Cubic SnTiCl6 from first principles

SnTiCl6 was built from SnTiF6 (Fm-3m; itself a constructed crystal) by replacing F by Cl.

How was it computed?
VASP relaxed the cell in r2SCAN, with PBE PAW potentials (Cl, Ti_sv, Sn_d), a 520 eV cutoff, Gaussian smearing of 0.1 eV. That geometry also served for the hybrid HSE06 (VASP). A copy was also relaxed with PBEsol (GPAW).

Computing times, on virtual CPUs of a shared Intel Xeon server
Method | k-points | One run
r2SCAN (VASP) | 4×4×4 | not given
PBEsol (GPAW) | 4×4×4 | 1.8 min on 2 CPUs
rSCAN (GPAW) | 4×4×4 | 2.8 min on 8 CPUs
HSE06 (VASP) | 4×4×4 | not given
HSE06+BSE (VASP) | 5×5×5 | not given
One run is the wall time to compute the 8-atom cell from scratch, at fixed geometry with those k-points, plus any analysis of its bands, orbitals and charges, which differs between methods. HSE06 (VASP) takes its exact exchange from every second k-point along each axis. The time of a method with +BSE in its name includes its semilocal bands and screening, but not the run whose gap it borrows.

A machine-learned potential finds that this structure, once disturbed, distorts and gains at least 62 meV per atom. Optical values are for the mean permittivity over polarisations, from direct transitions, broadened by 0.1 eV or more, and lack excitons, local fields and phonons. They have a k-mesh of their own (8×8×8), which can leave them a few per cent off. For HSE06 they come from the transitions of r2SCAN, all moved by the difference between the direct gaps, which can jump by a few tenths of an eV where that gap changes its k-point or its bands. The onset of absorption is not the band gap. In tests on known crystals, it was typically 23% too low in PBEsol and 8% too low in r2SCAN, but 9% too high with the hybrid HSE06. In tests on transparent crystals, the index at 589 nm was typically 11% too high in PBEsol and 6% too high in r2SCAN, and 3 or 4% off with the hybrid HSE06.

Where are the atoms?
The crystal is cubic (Fm-3m). Its primitive cell in extended XYZ format, in Å:
8
Lattice="0 5.1356 5.1356 5.1356 0 5.1356 5.1356 5.1356 0" pbc="T T T"
Cl 2.349 5.136 5.136
Cl 7.922 5.136 5.136
Cl 5.136 2.349 5.136
Cl 5.136 7.922 5.136
Cl 5.136 5.136 2.349
Cl 5.136 5.136 7.922
Ti 0 0 0
Sn 5.136 5.136 5.136

What does the calculation predict?
Band gap (eV): r2SCAN gives 1.72, HSE06 gives 2.53, PBEsol gives 1.46
Formation energy (eV/atom): r2SCAN gives −1.434, PBEsol gives −1.319
Volume per atom (Å³): r2SCAN gives 33.86, PBEsol gives 33.05
Onset of strong absorption (10 per μm), in eV: r2SCAN gives 2.55, HSE06 gives 3.30, PBEsol gives 2.39
Reflectance at 589 nm (%): r2SCAN gives 20.5, HSE06 gives 15.0, PBEsol gives 24.4

In r2SCAN the gap is nearly direct; the valence edge is mainly Cl p and Sn s; the conduction edge is mainly Ti d. Excitons were added by the Bethe-Salpeter equation (HSE06+BSE, in VASP), on r2SCAN bands moved rigidly to the gap of HSE06. In tests, such excitons' binding energies lay 10 to 90% above those of published calculations. The ions are held still. In a polar crystal their screening weakens the real binding, at times severalfold if it is well under 1 eV. In HSE06+BSE, the lowest direct exciton's binding energy is 0.62 eV. The binding energy counts from the smallest direct gap, and that exciton is dark or weak.

What is known of its stability?
At 0 K, local-orbital LDA in the program SIESTA finds it unstable, with imaginary vibration at the zone centre (down to 55i cm⁻¹).